Relaxed surfaces of HfPtSi (Pnma)

Miller indices refer to the conventional cell with roughly a = 6.5 Å, b = 3.9 Å, c = 7.5 Å. A slab's termination, or an adsorbate's site, needn't be the most stable one. Unless it was free, the lattice is the bulk crystal's, which may come from another functional.

A (210) slab (12 Hf, 12 Pt and 12 Si atoms), relaxed in RPBE:
36
Lattice="7.6172 0 0 0 10.2897 0 0 0 21.4487" pbc="T T F"
Si 2.847 2.614 7.509
Si 0.961 7.759 7.509
Hf 1.434 5.089 7.799
Hf 2.374 10.234 7.799
Pt 0.505 2.158 8.252
Si 6.624 4.078 8.341
Pt 3.303 7.303 8.252
Si 4.802 9.223 8.341
Pt 4.241 4.469 8.414
Pt 7.184 9.614 8.414
Hf 5.208 1.643 8.681
Hf 6.218 6.788 8.681
Si 0.907 0.466 10.106
Si 2.901 5.611 10.106
Hf 2.395 2.852 10.36
Pt 0.461 4.968 10.381
Hf 1.413 7.996 10.36
Pt 3.347 10.113 10.381
Pt 7.156 2.317 11.068
Hf 5.222 4.433 11.089
Pt 4.27 7.461 11.068
Hf 6.204 9.578 11.089
Si 4.716 1.673 11.343
Si 6.71 6.818 11.343
Hf 1.4 0.497 12.767
Hf 2.409 5.642 12.767
Pt 3.376 2.815 13.035
Pt 0.433 7.96 13.035
Si 0.994 3.206 13.107
Si 2.815 8.351 13.107
Pt 7.112 5.126 13.197
Pt 4.314 10.271 13.197
Hf 6.183 2.196 13.65
Hf 5.243 7.34 13.65
Si 4.77 4.671 13.94
Si 6.656 9.815 13.94

A (210) slab with O added as an adsorbate (12 Hf, 1 O, 12 Pt and 12 Si atoms), relaxed in RPBE with the first 18 atoms held:
37
Lattice="7.6172 0 0 0 10.2897 0 0 0 21.4487" pbc="T T F"
Si 2.847 2.614 6.259
Si 0.961 7.759 6.259
Hf 1.434 5.089 6.549
Hf 2.374 10.234 6.549
Pt 0.505 2.158 7.002
Pt 3.303 7.303 7.002
Si 6.624 4.078 7.091
Si 4.802 9.223 7.091
Pt 4.241 4.469 7.164
Pt 7.184 9.614 7.164
Hf 5.208 1.643 7.431
Hf 6.218 6.788 7.431
Si 0.907 0.466 8.856
Si 2.901 5.611 8.856
Hf 2.395 2.852 9.11
Pt 0.461 4.968 9.131
Hf 1.413 7.996 9.11
Pt 3.347 10.113 9.131
Pt 7.162 2.323 9.812
Hf 5.239 4.431 9.803
Pt 4.297 7.406 9.822
Hf 6.209 9.584 9.844
Si 4.729 1.686 10.094
Si 6.716 6.838 10.099
Hf 1.396 0.597 11.527
Hf 2.408 5.771 11.607
Si 2.807 8.526 11.609
Pt 3.399 2.872 11.778
Pt 0.427 7.997 11.803
Si 1.01 3.309 11.86
Pt 4.35 0.069 11.995
Pt 7.054 5.196 11.966
Hf 6.238 2.188 12.414
Hf 5.205 7.483 12.421
Si 4.871 4.522 12.732
Si 6.69 9.864 12.739
O 3.953 5.932 13.193

A (210) slab with O added as an adsorbate (12 Hf, 1 O, 12 Pt and 12 Si atoms), relaxed in RPBE with the first 18 atoms held:
37
Lattice="7.6172 0 0 0 10.2897 0 0 0 21.4487" pbc="T T F"
Si 2.847 2.614 6.259
Si 0.961 7.759 6.259
Hf 1.434 5.089 6.549
Hf 2.374 10.234 6.549
Pt 0.505 2.158 7.002
Pt 3.303 7.303 7.002
Si 6.624 4.078 7.091
Si 4.802 9.223 7.091
Pt 4.241 4.469 7.164
Pt 7.184 9.614 7.164
Hf 5.208 1.643 7.431
Hf 6.218 6.788 7.431
Si 0.907 0.466 8.856
Si 2.901 5.611 8.856
Hf 2.395 2.852 9.11
Pt 0.461 4.968 9.131
Hf 1.413 7.996 9.11
Pt 3.347 10.113 9.131
Hf 5.23 4.439 9.84
Pt 4.251 7.449 9.806
Pt 7.161 2.287 9.872
Hf 6.18 9.552 9.862
Si 4.734 1.699 10.086
Si 6.667 6.83 10.12
Hf 1.467 0.529 11.507
Hf 2.447 5.659 11.521
Pt 0.526 8.043 11.679
Pt 3.384 2.844 11.784
Si 2.919 8.379 11.834
Pt 4.36 0.064 11.917
Si 1.006 3.238 11.875
Pt 7.13 5.164 11.929
Hf 6.176 2.298 12.444
Hf 5.342 7.416 12.562
Si 4.791 4.694 12.713
Si 6.625 9.874 12.831
O 6.268 8.589 13.911
